Relaxed surfaces of CmTi2O6 (C2/m)

Miller indices refer to the conventional cell with roughly a = 9.8 Å, b = 3.7 Å, c = 6.9 Å, beta = 119.0°. A slab's termination, or an adsorbate's site, needn't be the most stable one. Unless it was free, the lattice is the bulk crystal's, which may come from another functional.

A (10-1) slab with H added as an adsorbate (Cm12HO72Ti24, net moment 73 μB), relaxed in r2SCAN+U with the first 36 atoms held:
109
Lattice="9.6612 0 0 3.5627 13.5492 0 0 0 24.3493" pbc="T T F"
O 6.713 0.693 6.371
O 5.188 4.081 6.372
O 3.664 7.467 6.373
O 11.801 10.853 6.372
O 3.836 1.468 6.707
O 2.311 4.855 6.707
O 10.447 8.242 6.706
O 8.923 11.63 6.704
O 9.351 1.905 7.084
Ti 3.581 3.377 7.123
O 7.825 5.293 7.083
Ti 2.056 6.765 7.122
O 6.298 8.681 7.086
Ti 10.192 10.152 7.119
O 4.774 12.067 7.086
Ti 8.669 13.539 7.121
Cm 1.62 0.591 7.646
Cm 9.757 3.978 7.644
Cm 8.231 7.366 7.643
Cm 6.706 10.753 7.645
Ti 7.676 1.131 7.815
Ti 6.152 4.518 7.815
Ti 4.627 7.905 7.816
Ti 3.1 11.292 7.816
O 1.965 2.661 8.044
O 10.101 6.048 8.044
O 8.576 9.436 8.04
O 7.053 12.822 8.042
O 7.265 2.975 8.276
O 5.74 6.363 8.276
O 4.213 9.751 8.28
O 12.352 13.138 8.279
O 5.947 0.391 8.658
O 4.424 3.778 8.659
O 2.897 7.168 8.659
O 11.032 10.555 8.657
O 1.241 0.417 9.822
O 9.384 3.803 9.819
O 7.856 7.211 9.822
O 6.332 10.59 9.82
O 8.059 1.27 10.006
O 6.548 4.665 9.999
O 5.015 8.05 10.005
O 3.483 11.434 10.005
Ti 7.598 3.1 10.372
Ti 6.076 6.484 10.374
Ti 4.544 9.869 10.371
Ti 12.681 13.256 10.379
O 3.634 1.55 10.655
O 2.113 4.938 10.657
O 10.252 8.329 10.663
O 8.725 11.715 10.654
Cm 5.587 0.27 10.916
Cm 4.054 3.653 10.937
Cm 2.541 7.041 10.936
Cm 10.67 10.429 10.925
O 6 2.37 11.194
O 4.481 5.752 11.195
O 2.957 9.148 11.221
O 11.09 12.53 11.217
Ti 2.033 0.827 11.475
Ti 10.175 4.212 11.479
Ti 8.652 7.599 11.485
Ti 7.124 10.986 11.477
O 1.566 2.638 11.85
O 9.69 6.03 11.838
O 8.176 9.432 11.869
O 6.673 12.815 11.85
O 0.258 0.096 12.035
O 8.392 3.498 12.026
O 6.88 6.872 12.028
O 5.344 10.271 12.021
O 5.225 0.178 13.198
O 3.684 3.522 13.208
O 2.149 6.847 13.185
O 10.314 10.309 13.196
O 2.36 0.92 13.574
O 10.498 4.328 13.57
O 8.989 7.731 13.583
O 7.427 11.141 13.6
O 7.669 1.267 13.788
O 6.137 4.604 13.801
O 4.592 7.842 13.762
O 3.176 11.404 13.914
Ti 10.094 6.173 14.043
Ti 8.557 9.568 14.043
Ti 7.137 13.008 13.984
Ti 1.947 2.784 14.05
Cm 8.028 3.337 14.208
Cm 6.471 6.68 14.2
Cm 4.922 9.997 14.186
Cm 13.074 13.528 14.223
Ti 3.043 7.231 14.705
O 6.871 8.79 14.737
Ti 11.168 10.667 14.727
Ti 6.097 0.553 14.755
O 9.949 2.056 14.794
Ti 4.536 3.891 14.757
O 8.408 5.396 14.767
O 2.744 9.166 15.108
O 5.46 12.315 15.145
O 10.908 12.616 15.141
O 5.839 2.427 15.203
O 4.275 5.739 15.229
O 2.928 3.16 15.493
O 11.056 6.57 15.48
O 9.534 10.002 15.478
O 8.049 13.392 15.484
H 5.805 12.486 16.03

A (10-1) slab with H added as an adsorbate (Cm12HO72Ti24, net moment 73 μB), relaxed in r2SCAN+U with the first 36 atoms held:
109
Lattice="9.6612 0 0 3.5627 13.5492 0 0 0 24.3493" pbc="T T F"
O 6.713 0.693 6.371
O 5.188 4.081 6.372
O 3.664 7.467 6.373
O 11.801 10.853 6.372
O 3.836 1.468 6.707
O 2.311 4.855 6.707
O 10.447 8.242 6.706
O 8.923 11.63 6.704
O 9.351 1.905 7.084
Ti 3.581 3.377 7.123
O 7.825 5.293 7.083
Ti 2.056 6.765 7.122
O 6.298 8.681 7.086
Ti 10.192 10.152 7.119
O 4.774 12.067 7.086
Ti 8.669 13.539 7.121
Cm 1.62 0.591 7.646
Cm 9.757 3.978 7.644
Cm 8.231 7.366 7.643
Cm 6.706 10.753 7.645
Ti 7.676 1.131 7.815
Ti 6.152 4.518 7.815
Ti 4.627 7.905 7.816
Ti 3.1 11.292 7.816
O 1.965 2.661 8.044
O 10.101 6.048 8.044
O 8.576 9.436 8.04
O 7.053 12.822 8.042
O 7.265 2.975 8.276
O 5.74 6.363 8.276
O 4.213 9.751 8.28
O 12.352 13.138 8.279
O 5.947 0.391 8.658
O 4.424 3.778 8.659
O 2.897 7.168 8.659
O 11.032 10.555 8.657
O 1.239 0.427 9.824
O 9.376 3.807 9.813
O 7.858 7.192 9.82
O 6.322 10.592 9.822
O 8.066 1.272 10.011
O 6.535 4.665 10.01
O 5.024 8.056 9.999
O 3.478 11.427 10.009
Ti 7.594 3.096 10.376
Ti 6.071 6.488 10.381
Ti 4.538 9.864 10.389
Ti 12.688 13.254 10.38
O 3.632 1.548 10.649
O 2.119 4.915 10.636
O 10.254 8.328 10.634
O 8.73 11.708 10.625
Cm 5.582 0.266 10.911
Cm 4.067 3.656 10.932
Cm 2.519 7.026 10.919
Cm 10.673 10.433 10.926
O 6 2.369 11.196
O 4.479 5.777 11.21
O 2.952 9.131 11.216
O 11.092 12.535 11.221
Ti 2.047 0.826 11.481
Ti 10.183 4.201 11.463
Ti 8.67 7.606 11.463
Ti 7.139 10.991 11.457
O 9.731 6.04 11.827
O 8.202 9.431 11.836
O 6.686 12.807 11.843
O 1.54 2.627 11.855
O 0.281 0.035 12.036
O 8.391 3.505 12.024
O 6.869 6.914 12.042
O 5.353 10.263 12.041
O 5.238 0.165 13.172
O 3.709 3.513 13.179
O 2.248 6.81 13.201
O 10.269 10.414 13.203
O 10.497 4.342 13.541
O 9.079 7.753 13.53
O 2.394 0.958 13.561
O 7.445 11.101 13.586
O 7.707 1.258 13.832
O 6.171 4.643 13.813
Ti 10.093 6.161 14.012
Ti 8.591 9.559 14.016
Ti 7.084 12.991 14.004
Ti 1.906 2.778 14.078
O 4.554 8.136 14.065
O 3.135 11.128 14.117
Cm 8.065 3.347 14.213
Cm 6.493 6.694 14.209
Cm 5.131 10.169 14.238
Cm 13.091 13.461 14.215
Ti 6.07 0.575 14.712
Ti 4.536 3.855 14.719
O 5.431 12.231 14.749
O 9.989 2.123 14.827
O 8.438 5.462 14.759
Ti 3.046 7.131 14.762
O 6.967 8.736 14.755
Ti 11.08 10.789 14.76
O 10.855 12.635 15.15
O 5.83 2.451 15.15
O 4.294 5.764 15.169
O 2.95 3.213 15.492
O 11.062 6.525 15.492
O 2.381 9.003 15.528
O 9.5 9.966 15.5
O 8.031 13.421 15.463
H 11.326 8.671 16.088

A (10-1) slab with H added as an adsorbate (Cm12HO72Ti24, net moment 73 μB), relaxed in r2SCAN+U with the first 36 atoms held:
109
Lattice="9.6612 0 0 3.5627 13.5492 0 0 0 24.3493" pbc="T T F"
O 6.713 0.693 6.371
O 5.188 4.081 6.372
O 3.664 7.467 6.373
O 11.801 10.853 6.372
O 3.836 1.468 6.707
O 2.311 4.855 6.707
O 10.447 8.242 6.706
O 8.923 11.63 6.704
O 9.351 1.905 7.084
Ti 3.581 3.377 7.123
O 7.825 5.293 7.083
Ti 2.056 6.765 7.122
O 6.298 8.681 7.086
Ti 10.192 10.152 7.119
O 4.774 12.067 7.086
Ti 8.669 13.539 7.121
Cm 1.62 0.591 7.646
Cm 9.757 3.978 7.644
Cm 8.231 7.366 7.643
Cm 6.706 10.753 7.645
Ti 7.676 1.131 7.815
Ti 6.152 4.518 7.815
Ti 4.627 7.905 7.816
Ti 3.1 11.292 7.816
O 1.965 2.661 8.044
O 10.101 6.048 8.044
O 8.576 9.436 8.04
O 7.053 12.822 8.042
O 7.265 2.975 8.276
O 5.74 6.363 8.276
O 4.213 9.751 8.28
O 12.352 13.138 8.279
O 5.947 0.391 8.658
O 4.424 3.778 8.659
O 2.897 7.168 8.659
O 11.032 10.555 8.657
O 1.243 0.43 9.82
O 9.388 3.806 9.819
O 7.851 7.201 9.817
O 6.336 10.58 9.814
O 8.058 1.275 9.999
O 6.554 4.667 9.996
O 4.997 8.042 10.016
O 3.5 11.445 9.995
Ti 7.593 3.093 10.373
Ti 6.07 6.475 10.381
Ti 4.543 9.875 10.376
Ti 12.678 13.259 10.379
O 3.647 1.523 10.642
O 8.734 11.713 10.643
O 2.102 4.944 10.671
O 10.269 8.273 10.67
Cm 5.603 0.27 10.928
Cm 4.042 3.634 10.921
Cm 2.575 7.053 10.946
Cm 10.666 10.421 10.929
O 6.002 2.384 11.208
O 4.486 5.739 11.214
O 2.955 9.178 11.213
O 11.097 12.54 11.205
Ti 2.052 0.8 11.469
Ti 10.197 4.174 11.468
Ti 8.655 7.615 11.458
Ti 7.135 10.987 11.46
O 1.602 2.634 11.848
O 8.2 9.425 11.818
O 6.653 12.792 11.844
O 9.656 5.992 11.925
O 0.273 0.096 12.031
O 8.41 3.45 12.023
O 6.872 6.873 12.03
O 5.358 10.27 12.022
O 5.206 0.106 13.187
O 3.722 3.504 13.199
O 2.153 6.914 13.241
O 10.295 10.333 13.201
O 8.985 7.749 13.538
O 2.392 0.938 13.584
O 10.511 4.307 13.572
O 7.453 11.093 13.575
O 4.641 8.006 13.717
O 7.674 1.089 13.803
O 3.118 11.36 13.794
O 6.199 4.618 13.884
Ti 9.986 6.129 13.94
Ti 1.968 2.768 14.043
Ti 8.582 9.567 14.04
Ti 7.06 12.94 14.049
Cm 8.023 3.263 14.195
Cm 6.519 6.717 14.213
Cm 4.999 10.108 14.191
Cm 13.114 13.449 14.202
Ti 6.1 0.482 14.702
Ti 4.567 3.884 14.728
Ti 3.145 7.336 14.66
Ti 11.169 10.673 14.74
O 9.956 1.997 14.762
O 8.512 5.519 14.828
O 6.901 8.806 14.778
O 5.372 12.177 14.78
O 5.799 2.39 15.123
O 4.319 5.846 15.153
O 2.847 9.177 15.175
O 10.907 12.5 15.209
O 2.931 3.233 15.485
O 11.074 6.587 15.537
O 9.576 9.908 15.487
O 8.033 13.326 15.483
H 10.76 6.443 16.432

A (10-1) slab with H added as an adsorbate (Cm12HO72Ti24, net moment 37.1 μB), relaxed in r2SCAN+U with the first 36 atoms held:
109
Lattice="9.6612 0 0 3.5627 13.5492 0 0 0 24.3493" pbc="T T F"
O 6.713 0.693 6.371
O 5.188 4.081 6.372
O 3.664 7.467 6.373
O 11.801 10.853 6.372
O 3.836 1.468 6.707
O 2.311 4.855 6.707
O 10.447 8.242 6.706
O 8.923 11.63 6.704
O 9.351 1.905 7.084
Ti 3.581 3.377 7.123
O 7.825 5.293 7.083
Ti 2.056 6.765 7.122
O 6.298 8.681 7.086
Ti 10.192 10.152 7.119
O 4.774 12.067 7.086
Ti 8.669 13.539 7.121
Cm 1.62 0.591 7.646
Cm 9.757 3.978 7.644
Cm 8.231 7.366 7.643
Cm 6.706 10.753 7.645
Ti 7.676 1.131 7.815
Ti 6.152 4.518 7.815
Ti 4.627 7.905 7.816
Ti 3.1 11.292 7.816
O 1.965 2.661 8.044
O 10.101 6.048 8.044
O 8.576 9.436 8.04
O 7.053 12.822 8.042
O 7.265 2.975 8.276
O 5.74 6.363 8.276
O 4.213 9.751 8.28
O 12.352 13.138 8.279
O 5.947 0.391 8.658
O 4.424 3.778 8.659
O 2.897 7.168 8.659
O 11.032 10.555 8.657
O 1.238 0.427 9.825
O 9.377 3.8 9.811
O 7.857 7.193 9.819
O 6.328 10.586 9.808
O 8.066 1.272 10.015
O 6.539 4.667 10.009
O 5.021 8.053 10.002
O 3.479 11.427 10.007
Ti 7.596 3.097 10.379
Ti 6.072 6.485 10.377
Ti 4.538 9.864 10.384
Ti 12.689 13.255 10.378
O 3.632 1.555 10.648
O 2.121 4.913 10.627
O 10.252 8.335 10.629
O 8.731 11.706 10.622
Cm 5.579 0.267 10.908
Cm 4.067 3.655 10.933
Cm 2.517 7.025 10.915
Cm 10.674 10.435 10.927
O 6 2.371 11.19
O 4.479 5.77 11.21
O 2.953 9.132 11.211
O 11.092 12.534 11.224
Ti 2.041 0.826 11.482
Ti 10.188 4.202 11.457
Ti 8.67 7.606 11.46
Ti 7.142 10.989 11.454
O 1.54 2.624 11.848
O 9.745 6.048 11.812
O 8.2 9.429 11.832
O 6.694 12.811 11.839
O 0.28 0.037 12.035
O 8.393 3.522 12.026
O 6.87 6.911 12.04
O 5.355 10.271 12.033
O 5.232 0.189 13.17
O 3.714 3.506 13.184
O 2.247 6.827 13.201
O 10.271 10.414 13.205
O 10.525 4.352 13.516
O 9.072 7.739 13.533
O 2.382 0.96 13.567
O 7.454 11.097 13.579
O 7.68 1.341 13.812
O 6.176 4.632 13.814
Ti 10.109 6.157 13.997
Ti 8.596 9.557 14.02
Ti 7.085 12.991 13.999
Ti 1.907 2.782 14.076
O 4.558 8.143 14.065
Cm 8.064 3.348 14.211
Cm 6.505 6.687 14.206
Cm 5.134 10.168 14.234
O 3.132 11.13 14.153
Cm 13.08 13.488 14.217
Ti 6.056 0.601 14.713
Ti 4.53 3.858 14.729
O 8.444 5.408 14.728
O 5.442 12.222 14.733
O 9.968 2.16 14.826
Ti 3.045 7.139 14.766
O 6.972 8.723 14.758
Ti 11.078 10.81 14.761
O 10.844 12.663 15.13
O 5.806 2.462 15.187
O 4.297 5.772 15.168
O 2.938 3.221 15.494
O 11.063 6.507 15.485
O 2.37 8.991 15.528
O 9.495 9.969 15.502
O 8.027 13.428 15.458
H 11.305 8.666 16.08

A (10-1) slab with H added as an adsorbate (Cm12HO72Ti24, net moment 73 μB), relaxed in r2SCAN+U with the first 36 atoms held:
109
Lattice="9.6612 0 0 3.5627 13.5492 0 0 0 24.3493" pbc="T T F"
O 6.713 0.693 6.371
O 5.188 4.081 6.372
O 3.664 7.467 6.373
O 11.801 10.853 6.372
O 3.836 1.468 6.707
O 2.311 4.855 6.707
O 10.447 8.242 6.706
O 8.923 11.63 6.704
O 9.351 1.905 7.084
Ti 3.581 3.377 7.123
O 7.825 5.293 7.083
Ti 2.056 6.765 7.122
O 6.298 8.681 7.086
Ti 10.192 10.152 7.119
O 4.774 12.067 7.086
Ti 8.669 13.539 7.121
Cm 1.62 0.591 7.646
Cm 9.757 3.978 7.644
Cm 8.231 7.366 7.643
Cm 6.706 10.753 7.645
Ti 7.676 1.131 7.815
Ti 6.152 4.518 7.815
Ti 4.627 7.905 7.816
Ti 3.1 11.292 7.816
O 1.965 2.661 8.044
O 10.101 6.048 8.044
O 8.576 9.436 8.04
O 7.053 12.822 8.042
O 7.265 2.975 8.276
O 5.74 6.363 8.276
O 4.213 9.751 8.28
O 12.352 13.138 8.279
O 5.947 0.391 8.658
O 4.424 3.778 8.659
O 2.897 7.168 8.659
O 11.032 10.555 8.657
O 1.24 0.43 9.818
O 9.388 3.811 9.821
O 7.852 7.201 9.818
O 6.333 10.58 9.812
O 8.055 1.27 10.005
O 6.555 4.667 9.999
O 4.996 8.041 10.017
O 3.499 11.441 9.998
Ti 7.598 3.093 10.372
Ti 6.073 6.477 10.381
Ti 4.55 9.876 10.37
Ti 12.684 13.257 10.375
O 3.644 1.537 10.64
O 8.73 11.723 10.636
O 2.098 4.966 10.674
O 10.265 8.292 10.67
Cm 5.6 0.274 10.929
Cm 4.039 3.641 10.921
Cm 2.571 7.059 10.947
Cm 10.66 10.423 10.932
O 6.001 2.383 11.21
O 4.486 5.738 11.214
O 2.954 9.168 11.212
O 11.093 12.526 11.199
Ti 2.048 0.811 11.472
Ti 10.187 4.188 11.478
Ti 8.645 7.622 11.466
Ti 7.132 10.999 11.461
O 1.601 2.647 11.841
O 8.2 9.438 11.811
O 6.652 12.804 11.828
O 9.647 6.003 11.923
O 0.27 0.103 12.027
O 8.41 3.455 12.023
O 6.866 6.886 12.03
O 5.355 10.28 12.019
O 5.199 0.106 13.186
O 3.722 3.51 13.196
O 2.158 6.927 13.236
O 10.287 10.36 13.202
O 8.986 7.764 13.53
O 2.386 0.943 13.579
O 10.518 4.321 13.565
O 7.45 11.105 13.565
O 4.645 8.032 13.723
O 7.66 1.074 13.791
O 3.114 11.381 13.792
O 6.202 4.622 13.9
Ti 1.963 2.779 14.041
Ti 9.977 6.139 13.955
Ti 8.58 9.578 14.043
Ti 7.064 12.95 14.051
Cm 8.001 3.258 14.196
Cm 6.512 6.734 14.22
Cm 5.001 10.122 14.197
Cm 13.112 13.458 14.203
Ti 6.105 0.488 14.698
Ti 4.563 3.895 14.725
Ti 3.139 7.354 14.656
Ti 11.166 10.69 14.745
O 9.951 2.004 14.754
O 8.522 5.543 14.842
O 6.908 8.826 14.787
O 5.372 12.175 14.786
O 5.794 2.392 15.119
O 4.313 5.859 15.142
O 2.842 9.194 15.176
O 10.907 12.504 15.228
O 2.925 3.241 15.482
O 11.076 6.609 15.538
O 9.581 9.907 15.488
O 8.027 13.328 15.484
H 10.749 6.536 16.437

A (10-1) slab (Cm12O72Ti24, net moment 72 μB), relaxed in r2SCAN+U with the first 36 atoms held:
108
Lattice="9.6612 0 0 3.5627 13.5492 0 0 0 24.3493" pbc="T T F"
O 6.713 0.693 6.371
O 5.188 4.081 6.372
O 3.664 7.467 6.373
O 11.801 10.853 6.372
O 3.836 1.468 6.707
O 2.311 4.855 6.707
O 10.447 8.242 6.706
O 8.923 11.63 6.704
O 9.351 1.905 7.084
Ti 3.581 3.377 7.123
O 7.825 5.293 7.083
Ti 2.056 6.765 7.122
O 6.298 8.681 7.086
Ti 10.192 10.152 7.119
O 4.774 12.067 7.086
Ti 8.669 13.539 7.121
Cm 1.62 0.591 7.646
Cm 9.757 3.978 7.644
Cm 8.231 7.366 7.643
Cm 6.706 10.753 7.645
Ti 7.676 1.131 7.815
Ti 6.152 4.518 7.815
Ti 4.627 7.905 7.816
Ti 3.1 11.292 7.816
O 1.965 2.661 8.044
O 10.101 6.048 8.044
O 8.576 9.436 8.04
O 7.053 12.822 8.042
O 7.265 2.975 8.276
O 5.74 6.363 8.276
O 4.213 9.751 8.28
O 12.352 13.138 8.279
O 5.947 0.391 8.658
O 4.424 3.778 8.659
O 2.897 7.168 8.659
O 11.032 10.555 8.657
O 1.244 0.418 9.821
O 9.381 3.806 9.82
O 7.856 7.195 9.82
O 6.331 10.582 9.821
O 8.063 1.275 10.003
O 6.542 4.662 10.002
O 5.015 8.049 10.004
O 3.486 11.435 10.006
Ti 7.595 3.096 10.374
Ti 6.07 6.483 10.375
Ti 4.545 9.871 10.375
Ti 12.682 13.259 10.375
O 3.635 1.548 10.648
O 2.111 4.936 10.649
O 8.724 11.71 10.65
O 10.248 8.326 10.65
Cm 5.58 0.266 10.925
Cm 4.054 3.652 10.925
Cm 2.531 7.04 10.926
Cm 10.671 10.429 10.927
O 5.999 2.369 11.199
O 4.476 5.755 11.201
O 2.952 9.143 11.204
O 11.087 12.533 11.203
Ti 2.041 0.821 11.477
Ti 10.177 4.208 11.475
Ti 8.654 7.597 11.475
Ti 7.129 10.984 11.476
O 1.573 2.644 11.847
O 9.708 6.03 11.847
O 8.182 9.417 11.848
O 6.66 12.805 11.847
O 0.255 0.113 12.029
O 8.392 3.497 12.029
O 6.868 6.885 12.028
O 5.344 10.273 12.029
O 5.212 0.14 13.191
O 3.688 3.527 13.191
O 2.163 6.914 13.192
O 10.299 10.301 13.191
O 2.371 0.942 13.574
O 10.507 4.329 13.575
O 8.983 7.716 13.575
O 7.458 11.104 13.575
O 7.669 1.254 13.804
O 6.144 4.642 13.803
O 4.619 8.029 13.803
O 3.094 11.416 13.801
Ti 1.959 2.785 14.035
Ti 10.095 6.172 14.035
Ti 8.57 9.559 14.035
Ti 7.046 12.947 14.035
Cm 8.014 3.324 14.204
Cm 6.489 6.712 14.204
Cm 4.964 10.099 14.203
Cm 13.1 13.486 14.204
Ti 6.054 0.537 14.728
Ti 4.53 3.925 14.729
Ti 3.005 7.311 14.729
Ti 11.142 10.699 14.728
O 9.946 2.01 14.764
O 8.42 5.398 14.765
O 6.896 8.785 14.765
O 5.371 12.172 14.764
O 5.801 2.448 15.143
O 4.277 5.836 15.144
O 2.752 9.222 15.144
O 10.888 12.609 15.144
O 2.923 3.222 15.478
O 11.059 6.609 15.479
O 9.534 9.996 15.478
O 8.01 13.383 15.478
